Relaxed surfaces of MgCd2O3 (P-3m1)

Miller indices refer to the conventional cell with roughly a = 3.2 Å, c = 16.0 Å. A slab's termination, or an adsorbate's site, needn't be the most stable one. Unless it was free, the lattice is the bulk crystal's, which may come from another functional.

A (01-14) slab (16 Cd, 8 Mg and 24 O atoms), relaxed in r2SCAN:
48
Lattice="3.1953 0 0 0 19.477 0 0 0 21.6126" pbc="T T F"
O 1.598 1.541 7.226
Cd 0 3.247 7.191
O 1.598 4.947 7.177
Cd 0 6.657 7.22
O 1.598 8.358 7.252
Cd 0 10.065 7.336
O 1.598 11.802 7.441
Cd 0 19.328 7.361
O 1.598 17.673 7.606
Mg 0 13.282 7.676
O 1.598 14.765 7.687
Mg 0 16.237 7.739
O 0 3.22 9.537
Cd 1.598 4.91 9.542
Cd 1.598 1.529 9.562
O 0 6.583 9.584
Cd 1.598 8.256 9.628
O 0 9.925 9.694
Cd 1.598 11.601 9.749
O 0 13.349 9.725
Mg 1.598 17.846 9.737
O 0 19.286 9.736
Mg 1.598 14.803 9.791
O 0 16.327 9.778
O 1.598 17.91 11.834
Mg 0 19.433 11.821
O 1.598 1.41 11.887
Cd 0 3.158 11.864
O 1.598 4.834 11.918
O 1.598 14.951 11.877
Mg 0 16.39 11.876
Cd 0 6.503 11.985
O 1.598 8.176 12.029
Cd 0 9.849 12.071
O 1.598 11.539 12.076
Cd 0 13.231 12.051
Mg 1.598 1.477 13.936
Mg 1.598 17.999 13.873
O 0 19.471 13.926
O 0 16.564 14.007
O 0 2.957 14.172
Cd 1.598 4.694 14.276
Cd 1.598 14.909 14.252
O 0 6.401 14.361
Cd 1.598 8.102 14.392
O 0 9.812 14.435
Cd 1.598 11.512 14.421
O 0 13.218 14.387

A (01-14) slab with H added as an adsorbate (32 Cd, 1 H, 16 Mg and 48 O atoms), relaxed in r2SCAN with the first 48 atoms held:
97
Lattice="6.3906 0 0 0 19.477 0 0 0 21.6126" pbc="T T F"
Cd 0 3.247 5.941
Cd 3.195 3.247 5.941
O 1.598 4.947 5.927
O 4.793 4.947 5.927
O 1.598 1.541 5.976
O 4.793 1.541 5.976
Cd 0 6.657 5.97
Cd 3.195 6.657 5.97
O 1.598 8.358 6.002
O 4.793 8.358 6.002
Cd 0 10.065 6.086
Cd 3.195 10.065 6.086
Cd 0 19.328 6.111
Cd 3.195 19.328 6.111
O 1.598 11.802 6.191
O 4.793 11.802 6.191
Mg 0 13.282 6.426
Mg 3.195 13.282 6.426
O 1.598 14.765 6.437
O 4.793 14.765 6.437
O 1.598 17.673 6.356
O 4.793 17.673 6.356
Mg 0 16.237 6.489
Mg 3.195 16.237 6.489
Cd 1.598 1.529 8.312
Cd 4.793 1.529 8.312
O 0 3.22 8.287
O 3.195 3.22 8.287
Cd 1.598 4.91 8.292
Cd 4.793 4.91 8.292
O 0 6.583 8.334
O 3.195 6.583 8.334
Cd 1.598 8.256 8.378
Cd 4.793 8.256 8.378
O 0 9.925 8.444
O 3.195 9.925 8.444
Cd 1.598 11.601 8.499
Cd 4.793 11.601 8.499
O 0 13.349 8.475
O 3.195 13.349 8.475
Mg 1.598 14.803 8.541
Mg 4.793 14.803 8.541
O 0 16.327 8.528
O 3.195 16.327 8.528
Mg 1.598 17.846 8.487
Mg 4.793 17.846 8.487
O 0 19.286 8.486
O 3.195 19.286 8.486
O 1.598 1.418 10.646
O 4.793 1.417 10.646
Cd 0 3.146 10.612
Cd 3.195 3.148 10.598
Cd 0 6.513 10.632
O 1.596 14.953 10.629
O 4.794 14.953 10.629
Mg 0 16.386 10.618
Mg 3.195 16.385 10.619
O 1.596 17.913 10.584
O 4.794 17.913 10.584
Mg 0 19.423 10.563
Mg 3.195 19.422 10.563
O 1.575 4.86 10.749
O 4.817 4.861 10.749
Cd 3.196 6.505 10.752
Cd 0 9.86 10.832
Cd 3.195 9.864 10.812
O 1.596 11.534 10.839
O 4.795 11.534 10.839
Cd 0 13.235 10.796
Cd 3.195 13.235 10.799
O 1.578 8.146 10.852
O 4.813 8.146 10.852
Mg 1.601 17.983 12.619
Mg 4.79 17.983 12.619
Mg 1.6 1.437 12.684
Mg 4.791 1.437 12.684
O 0 19.472 12.677
O 3.195 19.462 12.674
O 0 16.568 12.758
O 3.195 16.575 12.753
O 3.196 2.909 12.929
O 0 2.969 12.944
Cd 1.644 4.615 13.048
Cd 4.748 4.616 13.048
Cd 1.598 14.918 13.006
Cd 4.793 14.918 13.006
O 0 13.218 13.146
O 3.195 13.261 13.139
O 3.198 6.408 13.16
Cd 1.648 8.179 13.176
Cd 4.744 8.178 13.176
O 0 9.756 13.219
O 3.196 9.894 13.2
Cd 1.592 11.551 13.19
Cd 4.799 11.551 13.19
O 0.004 6.309 13.653
H 0.001 6.305 14.621

A (01-14) slab (32 Cd, 16 Mg and 48 O atoms), relaxed in r2SCAN with the first 48 atoms held:
96
Lattice="6.3906 0 0 0 19.477 0 0 0 21.6126" pbc="T T F"
Cd 0 3.247 5.941
Cd 3.195 3.247 5.941
O 1.598 4.947 5.927
O 4.793 4.947 5.927
O 1.598 1.541 5.976
O 4.793 1.541 5.976
Cd 0 6.657 5.97
Cd 3.195 6.657 5.97
O 1.598 8.358 6.002
O 4.793 8.358 6.002
Cd 0 10.065 6.086
Cd 3.195 10.065 6.086
Cd 0 19.328 6.111
Cd 3.195 19.328 6.111
O 1.598 11.802 6.191
O 4.793 11.802 6.191
Mg 0 13.282 6.426
Mg 3.195 13.282 6.426
O 1.598 14.765 6.437
O 4.793 14.765 6.437
O 1.598 17.673 6.356
O 4.793 17.673 6.356
Mg 0 16.237 6.489
Mg 3.195 16.237 6.489
Cd 1.598 1.529 8.312
Cd 4.793 1.529 8.312
O 0 3.22 8.287
O 3.195 3.22 8.287
Cd 1.598 4.91 8.292
Cd 4.793 4.91 8.292
O 0 6.583 8.334
O 3.195 6.583 8.334
Cd 1.598 8.256 8.378
Cd 4.793 8.256 8.378
O 0 9.925 8.444
O 3.195 9.925 8.444
Cd 1.598 11.601 8.499
Cd 4.793 11.601 8.499
O 0 13.349 8.475
O 3.195 13.349 8.475
Mg 1.598 14.803 8.541
Mg 4.793 14.803 8.541
O 0 16.327 8.528
O 3.195 16.327 8.528
Mg 1.598 17.846 8.487
Mg 4.793 17.846 8.487
O 0 19.286 8.486
O 3.195 19.286 8.486
O 1.597 1.41 10.636
O 4.793 1.41 10.636
Cd 0 3.159 10.614
Cd 3.195 3.158 10.614
O 1.598 14.949 10.627
O 4.793 14.949 10.627
Mg 0 16.39 10.625
Mg 3.195 16.389 10.625
O 1.598 17.909 10.583
O 4.793 17.909 10.583
Mg 0 19.434 10.571
Mg 3.195 19.433 10.572
O 1.598 4.835 10.668
O 4.792 4.835 10.668
Cd 0 6.505 10.736
Cd 3.195 6.504 10.735
O 1.598 8.177 10.781
O 4.792 8.177 10.781
Cd 0 9.85 10.823
Cd 3.195 9.849 10.822
O 1.598 11.539 10.828
O 4.793 11.539 10.828
Cd 0 13.23 10.802
Cd 3.195 13.23 10.802
Mg 1.598 17.998 12.622
Mg 4.793 17.998 12.622
Mg 1.598 1.476 12.685
Mg 4.793 1.476 12.685
O 0 19.472 12.675
O 3.195 19.47 12.674
O 0 16.564 12.757
O 3.195 16.563 12.757
O 0 2.96 12.921
O 3.195 2.956 12.921
Cd 1.598 4.694 13.025
Cd 4.793 4.694 13.025
Cd 1.598 14.908 13.002
Cd 4.793 14.908 13.002
O 0 6.403 13.107
O 3.195 6.401 13.113
Cd 1.598 8.103 13.143
Cd 4.793 8.102 13.143
O 0 13.219 13.14
O 3.195 13.218 13.14
O 0 9.812 13.188
O 3.196 9.813 13.188
Cd 1.598 11.512 13.174
Cd 4.793 11.512 13.174

A (01-14) slab (32 Cd, 16 Mg and 48 O atoms), relaxed in HSE06+D4 with the first 48 atoms held:
96
Lattice="6.3906 0 0 0 19.477 0 0 0 21.6126" pbc="T T F"
Cd 0 3.247 5.941
Cd 3.195 3.247 5.941
O 1.598 4.947 5.927
O 4.793 4.947 5.927
O 1.598 1.541 5.976
O 4.793 1.541 5.976
Cd 0 6.657 5.97
Cd 3.195 6.657 5.97
O 1.598 8.358 6.002
O 4.793 8.358 6.002
Cd 0 10.065 6.086
Cd 3.195 10.065 6.086
Cd 0 19.328 6.111
Cd 3.195 19.328 6.111
O 1.598 11.802 6.191
O 4.793 11.802 6.191
Mg 0 13.282 6.426
Mg 3.195 13.282 6.426
O 1.598 14.765 6.437
O 4.793 14.765 6.437
O 1.598 17.673 6.356
O 4.793 17.673 6.356
Mg 0 16.237 6.489
Mg 3.195 16.237 6.489
Cd 1.598 1.529 8.312
Cd 4.793 1.529 8.312
O 0 3.22 8.287
O 3.195 3.22 8.287
Cd 1.598 4.91 8.292
Cd 4.793 4.91 8.292
O 0 6.583 8.334
O 3.195 6.583 8.334
Cd 1.598 8.256 8.378
Cd 4.793 8.256 8.378
O 0 9.925 8.444
O 3.195 9.925 8.444
Cd 1.598 11.601 8.499
Cd 4.793 11.601 8.499
O 0 13.349 8.475
O 3.195 13.349 8.475
Mg 1.598 14.803 8.541
Mg 4.793 14.803 8.541
O 0 16.327 8.528
O 3.195 16.327 8.528
Mg 1.598 17.846 8.487
Mg 4.793 17.846 8.487
O 0 19.286 8.486
O 3.195 19.286 8.486
O 1.598 1.418 10.608
O 4.793 1.418 10.608
Cd 0 3.161 10.586
Cd 3.195 3.161 10.586
O 1.598 4.84 10.637
O 4.793 4.84 10.637
O 1.598 14.949 10.614
O 4.793 14.949 10.614
Mg 0 16.394 10.609
Mg 3.195 16.394 10.609
O 1.598 17.913 10.566
O 4.793 17.913 10.566
Mg 0 19.436 10.554
Mg 3.195 19.436 10.554
Cd 0 6.508 10.698
Cd 3.195 6.508 10.698
O 1.598 8.18 10.745
O 4.793 8.18 10.745
Cd 0 9.852 10.787
Cd 3.195 9.852 10.787
O 1.598 11.54 10.795
O 4.793 11.54 10.795
Cd 0 13.234 10.77
Cd 3.195 13.234 10.77
O 0 0.003 12.646
O 3.195 0.003 12.646
Mg 1.598 1.486 12.644
Mg 4.793 1.486 12.644
Mg 1.598 18.004 12.59
Mg 4.793 18.004 12.59
O 0 16.565 12.73
O 3.195 16.565 12.73
O 0 2.976 12.872
O 3.195 2.976 12.872
Cd 1.598 4.709 12.968
Cd 4.793 4.709 12.968
Cd 1.598 14.913 12.954
Cd 4.793 14.913 12.954
O 0 6.413 13.053
O 3.195 6.413 13.053
Cd 1.598 8.111 13.082
Cd 4.793 8.111 13.082
O 0 9.818 13.129
O 3.195 9.818 13.129
Cd 1.598 11.517 13.113
Cd 4.793 11.517 13.113
O 0 13.219 13.085
O 3.195 13.219 13.085

A (01-14) slab with H added as an adsorbate (32 Cd, 1 H, 16 Mg and 48 O atoms), relaxed in HSE06+D4 with the first 48 atoms held:
97
Lattice="6.3906 0 0 0 19.477 0 0 0 21.6126" pbc="T T F"
Cd 0 3.247 5.941
Cd 3.195 3.247 5.941
O 1.598 4.947 5.927
O 4.793 4.947 5.927
O 1.598 1.541 5.976
O 4.793 1.541 5.976
Cd 0 6.657 5.97
Cd 3.195 6.657 5.97
O 1.598 8.358 6.002
O 4.793 8.358 6.002
Cd 0 10.065 6.086
Cd 3.195 10.065 6.086
Cd 0 19.328 6.111
Cd 3.195 19.328 6.111
O 1.598 11.802 6.191
O 4.793 11.802 6.191
Mg 0 13.282 6.426
Mg 3.195 13.282 6.426
O 1.598 14.765 6.437
O 4.793 14.765 6.437
O 1.598 17.673 6.356
O 4.793 17.673 6.356
Mg 0 16.237 6.489
Mg 3.195 16.237 6.489
Cd 1.598 1.529 8.312
Cd 4.793 1.529 8.312
O 0 3.22 8.287
O 3.195 3.22 8.287
Cd 1.598 4.91 8.292
Cd 4.793 4.91 8.292
O 0 6.583 8.334
O 3.195 6.583 8.334
Cd 1.598 8.256 8.378
Cd 4.793 8.256 8.378
O 0 9.925 8.444
O 3.195 9.925 8.444
Cd 1.598 11.601 8.499
Cd 4.793 11.601 8.499
O 0 13.349 8.475
O 3.195 13.349 8.475
Mg 1.598 14.803 8.541
Mg 4.793 14.803 8.541
O 0 16.327 8.528
O 3.195 16.327 8.528
Mg 1.598 17.846 8.487
Mg 4.793 17.846 8.487
O 0 19.286 8.486
O 3.195 19.286 8.486
Mg 0 19.424 10.546
Mg 3.195 19.423 10.546
O 1.598 1.424 10.618
O 4.792 1.424 10.618
Cd 0 3.147 10.585
Cd 3.195 3.147 10.568
Cd 0 6.515 10.602
O 1.596 14.952 10.616
O 4.795 14.952 10.616
Mg 0 16.39 10.601
Mg 3.195 16.389 10.603
O 1.596 17.915 10.567
O 4.794 17.915 10.567
O 1.573 4.865 10.715
O 4.818 4.865 10.715
Cd 3.196 6.507 10.717
O 1.577 8.145 10.814
O 4.814 8.146 10.813
Cd 0 9.861 10.795
Cd 3.195 9.867 10.774
O 1.595 11.534 10.806
O 4.795 11.534 10.806
Cd 0 13.237 10.764
Cd 3.195 13.238 10.767
O 0 0.003 12.648
Mg 1.6 1.445 12.644
Mg 4.791 1.444 12.644
Mg 1.601 17.987 12.587
Mg 4.789 17.987 12.587
O 3.195 19.469 12.646
O 0 16.567 12.732
O 3.195 16.575 12.727
O 3.195 2.926 12.881
O 0 2.983 12.894
Cd 1.643 4.624 12.99
Cd 4.748 4.625 12.99
Cd 1.598 14.921 12.957
Cd 4.792 14.921 12.957
O 3.197 6.42 13.101
Cd 1.649 8.189 13.112
Cd 4.742 8.189 13.112
O 3.195 9.897 13.141
Cd 1.593 11.555 13.13
Cd 4.797 11.555 13.13
O 0 13.213 13.092
O 3.195 13.261 13.084
O 0 9.753 13.16
O 0.003 6.312 13.582
H 0.001 6.317 14.545
